Relaxed structures from a DFT study of the reaction Al(CH3)3(g) → Al(CH3)2* + CH3* (dissociative adsorption; Al(CH3)2 goes to the N atom and CH3 to the Ga atom) at two top atoms that surface each other across a trough (bare Ga and bare N) on clean GaN(10-10)

They can include metastable forms and reference structures, such as a clean host or a free molecule. Learned potentials proposed many of the starting structures, and made any amorphous part.

A slab (AlC3Ga48H25N48), relaxed in r2SCAN+rVV10 with the first 48 atoms held:
125
Lattice="12.7076 0 0 0 10.3482 0 0 0 25" pbc="T T F"
H 0 4.658 6
H 3.177 4.658 6
H 6.354 4.658 6
H 9.531 4.658 6
H 0 9.832 6
H 3.177 9.832 6
H 6.354 9.832 6
H 9.531 9.832 6
H 0 2.281 6.529
H 3.177 2.281 6.529
H 6.354 2.281 6.529
H 9.531 2.281 6.529
H 0 7.455 6.529
H 3.177 7.455 6.529
H 6.354 7.455 6.529
H 9.531 7.455 6.529
Ga 0 0 7.483
Ga 3.177 0 7.483
Ga 6.354 0 7.483
Ga 9.531 0 7.483
N 0 1.949 7.483
N 3.177 1.949 7.483
N 6.354 1.949 7.483
N 9.531 1.949 7.483
Ga 0 5.174 7.483
Ga 3.177 5.174 7.483
Ga 6.354 5.174 7.483
Ga 9.531 5.174 7.483
N 0 7.123 7.483
N 3.177 7.123 7.483
N 6.354 7.123 7.483
N 9.531 7.123 7.483
Ga 1.589 2.587 8.4
Ga 4.765 2.587 8.4
Ga 7.942 2.587 8.4
Ga 11.119 2.587 8.4
N 1.589 4.536 8.4
N 4.765 4.536 8.4
N 7.942 4.536 8.4
N 11.119 4.536 8.4
Ga 1.589 7.761 8.4
Ga 4.765 7.761 8.4
Ga 7.942 7.761 8.4
Ga 11.119 7.761 8.4
N 1.589 9.71 8.4
N 4.765 9.71 8.4
N 7.942 9.71 8.4
N 11.119 9.71 8.4
N 1.59 1.923 10.22
N 4.765 1.93 10.217
N 7.941 1.923 10.221
N 11.119 1.926 10.229
Ga 1.587 5.132 10.247
Ga 4.765 5.133 10.244
Ga 7.943 5.132 10.247
Ga 11.119 5.126 10.248
N 1.592 7.099 10.225
N 4.765 7.097 10.219
N 7.939 7.099 10.225
N 11.119 7.094 10.219
Ga 1.586 10.308 10.242
Ga 4.765 10.319 10.232
Ga 7.945 10.308 10.242
Ga 11.119 10.31 10.244
Ga 0.006 2.582 11.122
Ga 3.177 2.598 11.109
Ga 6.354 2.598 11.109
Ga 9.525 2.582 11.122
Ga 3.184 7.751 11.113
Ga 6.347 7.752 11.113
Ga 9.533 7.759 11.107
Ga 12.706 7.759 11.107
N 0.001 4.517 11.162
N 3.178 4.533 11.163
N 6.353 4.533 11.163
N 9.53 4.517 11.162
N -0.001 9.695 11.159
N 3.188 9.689 11.154
N 6.343 9.69 11.154
N 9.532 9.695 11.159
N 0.011 1.9 13.017
N 3.178 1.913 12.97
N 6.352 1.913 12.972
N 9.52 1.9 13.017
N 3.199 7.087 13.015
N 6.332 7.087 13.015
N 9.534 7.063 12.993
N 12.704 7.063 12.993
Ga 3.148 10.328 13.026
Ga 6.383 10.328 13.026
Ga 0.003 5.114 13.088
Ga 3.185 5.124 13.095
Ga 6.346 5.123 13.095
Ga 9.528 5.115 13.088
Ga 9.535 10.302 13.084
Ga 12.703 10.302 13.084
Ga 11.119 2.711 13.65
Ga 1.584 7.875 13.626
Ga 7.946 7.875 13.626
Ga 11.119 7.885 13.637
Ga 1.605 2.711 13.693
Ga 4.765 2.703 13.677
Ga 7.926 2.711 13.693
Ga 4.765 7.89 13.718
N 1.594 9.665 13.849
N 7.937 9.664 13.849
N 1.593 4.515 13.893
N 4.765 4.502 13.898
N 7.938 4.515 13.893
N 11.119 4.504 13.888
N 4.765 9.748 13.903
N 11.119 9.676 13.889
H 2.251 0.836 15.646
H 7.285 0.814 15.668
Al 4.763 10.344 15.78
H 3.34 2.245 15.886
H 6.203 2.231 15.888
C 3.172 1.184 16.129
C 6.361 1.169 16.14
H 5.621 7.93 16.133
H 3.838 7.963 16.161
C 4.745 8.484 16.522
H 2.977 1.192 17.209
H 6.546 1.183 17.222
H 4.76 8.289 17.598

A slab (AlC3Ga48H25N48), relaxed in r2SCAN+rVV10 with the first 48 atoms held:
125
Lattice="12.7076 0 0 0 10.3482 0 0 0 25" pbc="T T F"
H 0 4.658 6
H 3.177 4.658 6
H 6.354 4.658 6
H 9.531 4.658 6
H 0 9.832 6
H 3.177 9.832 6
H 6.354 9.832 6
H 9.531 9.832 6
H 0 2.281 6.529
H 3.177 2.281 6.529
H 6.354 2.281 6.529
H 9.531 2.281 6.529
H 0 7.455 6.529
H 3.177 7.455 6.529
H 6.354 7.455 6.529
H 9.531 7.455 6.529
Ga 0 0 7.483
Ga 3.177 0 7.483
Ga 6.354 0 7.483
Ga 9.531 0 7.483
N 0 1.949 7.483
N 3.177 1.949 7.483
N 6.354 1.949 7.483
N 9.531 1.949 7.483
Ga 0 5.174 7.483
Ga 3.177 5.174 7.483
Ga 6.354 5.174 7.483
Ga 9.531 5.174 7.483
N 0 7.123 7.483
N 3.177 7.123 7.483
N 6.354 7.123 7.483
N 9.531 7.123 7.483
Ga 1.589 2.587 8.4
Ga 4.765 2.587 8.4
Ga 7.942 2.587 8.4
Ga 11.119 2.587 8.4
N 1.589 4.536 8.4
N 4.765 4.536 8.4
N 7.942 4.536 8.4
N 11.119 4.536 8.4
Ga 1.589 7.761 8.4
Ga 4.765 7.761 8.4
Ga 7.942 7.761 8.4
Ga 11.119 7.761 8.4
N 1.589 9.71 8.4
N 4.765 9.71 8.4
N 7.942 9.71 8.4
N 11.119 9.71 8.4
N 1.597 1.925 10.225
N 4.765 1.924 10.218
N 7.934 1.925 10.225
N 11.119 1.925 10.219
Ga 1.589 5.13 10.246
Ga 4.765 5.13 10.245
Ga 7.942 5.13 10.246
Ga 11.119 5.134 10.246
N 1.586 7.097 10.219
N 4.765 7.097 10.22
N 7.945 7.097 10.219
N 11.119 7.099 10.225
Ga 1.59 10.311 10.246
Ga 4.765 10.314 10.235
Ga 7.941 10.311 10.246
Ga 11.119 10.308 10.241
Ga 0.002 2.589 11.104
Ga 3.191 2.588 11.127
Ga 6.34 2.588 11.128
Ga 9.529 2.589 11.105
Ga 0.001 7.76 11.115
Ga 3.172 7.752 11.102
Ga 6.358 7.752 11.102
Ga 9.53 7.76 11.115
N 0 4.525 11.162
N 3.178 4.523 11.159
N 6.353 4.523 11.16
N 9.531 4.525 11.162
N 0 9.696 11.154
N 3.191 9.691 11.167
N 6.34 9.691 11.167
N 9.53 9.696 11.154
N 3.199 1.909 13.004
N 6.332 1.909 13.005
N 9.535 1.906 12.99
N 12.704 1.906 12.99
N 0.006 7.081 13.01
N 3.164 7.073 12.988
N 6.367 7.073 12.988
N 9.525 7.081 13.009
Ga 0.003 5.132 13.091
Ga 3.182 5.114 13.084
Ga 6.348 5.114 13.084
Ga 9.528 5.132 13.091
Ga 3.165 10.317 13.054
Ga 6.366 10.317 13.054
Ga 9.537 10.31 13.071
Ga 12.702 10.31 13.072
Ga 1.591 2.713 13.628
Ga 7.939 2.713 13.628
Ga 11.119 2.729 13.634
Ga 4.765 7.817 13.62
Ga 11.119 7.897 13.644
Ga 1.591 7.904 13.666
Ga 7.94 7.904 13.666
Ga 4.765 2.71 13.811
N 1.59 4.503 13.882
N 4.765 4.535 13.903
N 7.941 4.503 13.882
N 11.119 4.519 13.89
N 4.766 9.648 13.935
N 1.588 9.704 13.86
N 7.943 9.704 13.86
N 11.119 9.69 13.882
H 3.836 1.672 15.54
H 5.676 1.675 15.537
Al 4.765 9.712 15.907
C 4.757 1.38 16.072
H 3.076 7.713 16.053
H 6.469 7.73 16.063
H 2.213 9.216 16.383
H 7.32 9.24 16.391
C 3.165 8.705 16.534
C 6.372 8.722 16.541
H 4.759 1.941 17.007
H 3.262 8.473 17.601
H 6.273 8.493 17.609

A slab (AlC3Ga48H25N48), relaxed in r2SCAN+rVV10 with the first 48 atoms held:
125
Lattice="12.7076 0 0 0 10.3482 0 0 0 25" pbc="T T F"
H 0 4.658 6
H 3.177 4.658 6
H 6.354 4.658 6
H 9.531 4.658 6
H 0 9.832 6
H 3.177 9.832 6
H 6.354 9.832 6
H 9.531 9.832 6
H 0 2.281 6.529
H 3.177 2.281 6.529
H 6.354 2.281 6.529
H 9.531 2.281 6.529
H 0 7.455 6.529
H 3.177 7.455 6.529
H 6.354 7.455 6.529
H 9.531 7.455 6.529
Ga 0 0 7.483
Ga 3.177 0 7.483
Ga 6.354 0 7.483
Ga 9.531 0 7.483
N 0 1.949 7.483
N 3.177 1.949 7.483
N 6.354 1.949 7.483
N 9.531 1.949 7.483
Ga 0 5.174 7.483
Ga 3.177 5.174 7.483
Ga 6.354 5.174 7.483
Ga 9.531 5.174 7.483
N 0 7.123 7.483
N 3.177 7.123 7.483
N 6.354 7.123 7.483
N 9.531 7.123 7.483
Ga 1.589 2.587 8.4
Ga 4.765 2.587 8.4
Ga 7.942 2.587 8.4
Ga 11.119 2.587 8.4
N 1.589 4.536 8.4
N 4.765 4.536 8.4
N 7.942 4.536 8.4
N 11.119 4.536 8.4
Ga 1.589 7.761 8.4
Ga 4.765 7.761 8.4
Ga 7.942 7.761 8.4
Ga 11.119 7.761 8.4
N 1.589 9.71 8.4
N 4.765 9.71 8.4
N 7.942 9.71 8.4
N 11.119 9.71 8.4
N 1.597 1.925 10.225
N 4.766 1.924 10.218
N 7.934 1.925 10.225
N 11.119 1.925 10.219
Ga 1.589 5.13 10.246
Ga 4.765 5.13 10.245
Ga 7.942 5.13 10.246
Ga 11.119 5.134 10.246
N 1.586 7.097 10.219
N 4.765 7.097 10.22
N 7.944 7.097 10.22
N 11.119 7.099 10.225
Ga 1.59 10.311 10.246
Ga 4.765 10.314 10.235
Ga 7.941 10.311 10.246
Ga 11.12 10.308 10.241
Ga 0.002 2.589 11.104
Ga 3.191 2.588 11.127
Ga 6.34 2.588 11.128
Ga 9.529 2.589 11.105
Ga 0.001 7.76 11.115
Ga 3.172 7.752 11.101
Ga 6.358 7.752 11.102
Ga 9.53 7.76 11.114
N 0 4.525 11.162
N 3.178 4.523 11.159
N 6.353 4.523 11.16
N 9.531 4.525 11.162
N 0.001 9.695 11.154
N 3.191 9.691 11.167
N 6.34 9.691 11.167
N 9.531 9.696 11.154
N 3.199 1.908 13.004
N 6.331 1.909 13.005
N 9.535 1.906 12.99
N 12.704 1.906 12.99
N 0.006 7.081 13.01
N 3.163 7.073 12.986
N 6.366 7.073 12.989
N 9.525 7.081 13.009
Ga 0.003 5.132 13.091
Ga 3.182 5.115 13.083
Ga 6.348 5.114 13.084
Ga 9.528 5.131 13.091
Ga 3.166 10.316 13.054
Ga 6.366 10.317 13.054
Ga 9.538 10.31 13.071
Ga 12.702 10.31 13.072
Ga 1.591 2.713 13.628
Ga 7.939 2.713 13.629
Ga 11.119 2.729 13.634
Ga 4.764 7.817 13.621
Ga 11.119 7.896 13.644
Ga 1.591 7.904 13.667
Ga 7.94 7.904 13.665
Ga 4.764 2.71 13.81
N 1.59 4.503 13.882
N 4.765 4.535 13.902
N 7.94 4.503 13.882
N 11.119 4.519 13.89
N 4.767 9.648 13.936
N 1.589 9.704 13.861
N 7.944 9.704 13.858
N 11.12 9.689 13.882
H 5.641 1.681 15.535
H 3.801 1.673 15.557
Al 4.764 9.712 15.907
H 3.107 7.681 16.038
C 4.727 1.378 16.077
H 6.492 7.756 16.084
H 2.221 9.17 16.372
H 7.327 9.278 16.395
C 3.18 8.672 16.523
C 6.384 8.752 16.552
H 4.74 1.934 17.016
H 3.278 8.436 17.589
H 6.288 8.535 17.622

A slab (AlC3Ga48H25N48), relaxed in r2SCAN+rVV10 with the first 48 atoms held:
125
Lattice="12.7076 0 0 0 10.3482 0 0 0 25" pbc="T T F"
H 0 4.658 6
H 3.177 4.658 6
H 6.354 4.658 6
H 9.531 4.658 6
H 0 9.832 6
H 3.177 9.832 6
H 6.354 9.832 6
H 9.531 9.832 6
H 0 2.281 6.529
H 3.177 2.281 6.529
H 6.354 2.281 6.529
H 9.531 2.281 6.529
H 0 7.455 6.529
H 3.177 7.455 6.529
H 6.354 7.455 6.529
H 9.531 7.455 6.529
Ga 0 0 7.483
Ga 3.177 0 7.483
Ga 6.354 0 7.483
Ga 9.531 0 7.483
N 0 1.949 7.483
N 3.177 1.949 7.483
N 6.354 1.949 7.483
N 9.531 1.949 7.483
Ga 0 5.174 7.483
Ga 3.177 5.174 7.483
Ga 6.354 5.174 7.483
Ga 9.531 5.174 7.483
N 0 7.123 7.483
N 3.177 7.123 7.483
N 6.354 7.123 7.483
N 9.531 7.123 7.483
Ga 1.589 2.587 8.4
Ga 4.765 2.587 8.4
Ga 7.942 2.587 8.4
Ga 11.119 2.587 8.4
N 1.589 4.536 8.4
N 4.765 4.536 8.4
N 7.942 4.536 8.4
N 11.119 4.536 8.4
Ga 1.589 7.761 8.4
Ga 4.765 7.761 8.4
Ga 7.942 7.761 8.4
Ga 11.119 7.761 8.4
N 1.589 9.71 8.4
N 4.765 9.71 8.4
N 7.942 9.71 8.4
N 11.119 9.71 8.4
N 1.608 1.928 10.232
N 4.765 1.926 10.218
N 7.934 1.927 10.221
N 11.123 1.924 10.221
Ga 1.59 5.124 10.246
Ga 4.765 5.125 10.244
Ga 7.941 5.127 10.245
Ga 11.119 5.129 10.246
N 1.586 7.096 10.219
N 4.765 7.096 10.217
N 7.944 7.097 10.218
N 11.116 7.097 10.22
Ga 1.588 10.318 10.244
Ga 4.765 10.322 10.233
Ga 7.939 10.317 10.245
Ga 11.116 10.31 10.245
Ga 0.01 2.583 11.109
Ga 6.333 2.592 11.139
Ga 9.528 2.584 11.103
Ga 6.356 7.749 11.094
Ga 3.174 7.753 11.093
Ga 9.53 7.76 11.106
Ga 12.703 7.761 11.101
Ga 3.208 2.59 11.162
N -0.001 4.519 11.159
N 3.176 4.524 11.155
N 6.355 4.528 11.154
N 9.531 4.521 11.161
N -0.001 9.697 11.16
N 3.192 9.692 11.167
N 6.336 9.687 11.173
N 9.524 9.696 11.165
N 0.006 1.905 13.003
N 3.215 1.918 13.037
N 6.344 1.914 12.978
N 9.539 1.904 12.994
N 3.177 7.078 12.985
N 6.359 7.083 12.989
N 9.526 7.078 12.997
N 12.699 7.071 12.988
Ga 3.133 10.344 13.036
Ga 6.384 10.344 13.041
Ga 0.002 5.123 13.081
Ga 3.205 5.098 13.08
Ga 6.325 5.1 13.082
Ga 9.524 5.126 13.086
Ga 9.53 10.311 13.088
Ga 12.697 10.309 13.084
Ga 1.609 2.721 13.641
Ga 7.933 2.718 13.612
Ga 11.124 2.727 13.634
Ga 4.768 7.839 13.61
Ga 1.579 7.883 13.613
Ga 7.944 7.9 13.635
Ga 11.116 7.893 13.634
N 1.592 4.517 13.878
N 4.763 4.514 13.889
N 7.935 4.51 13.881
N 11.117 4.518 13.889
N 1.586 9.672 13.86
N 7.931 9.694 13.896
N 11.114 9.684 13.894
Ga 4.801 2.643 14.023
N 4.745 9.687 13.96
Al 4.666 10.055 15.809
C 5.268 2.089 15.911
H 5.965 2.92 16.087
H 2.322 0.77 16.188
H 5.937 1.241 16.17
H 7.045 9.266 16.455
H 5.903 7.936 16.562
C 2.957 0.034 16.687
H 4.497 2.194 16.673
C 6.027 9.012 16.761
H 2.356 9.47 16.751
H 3.134 0.377 17.712
H 5.957 9.122 17.847
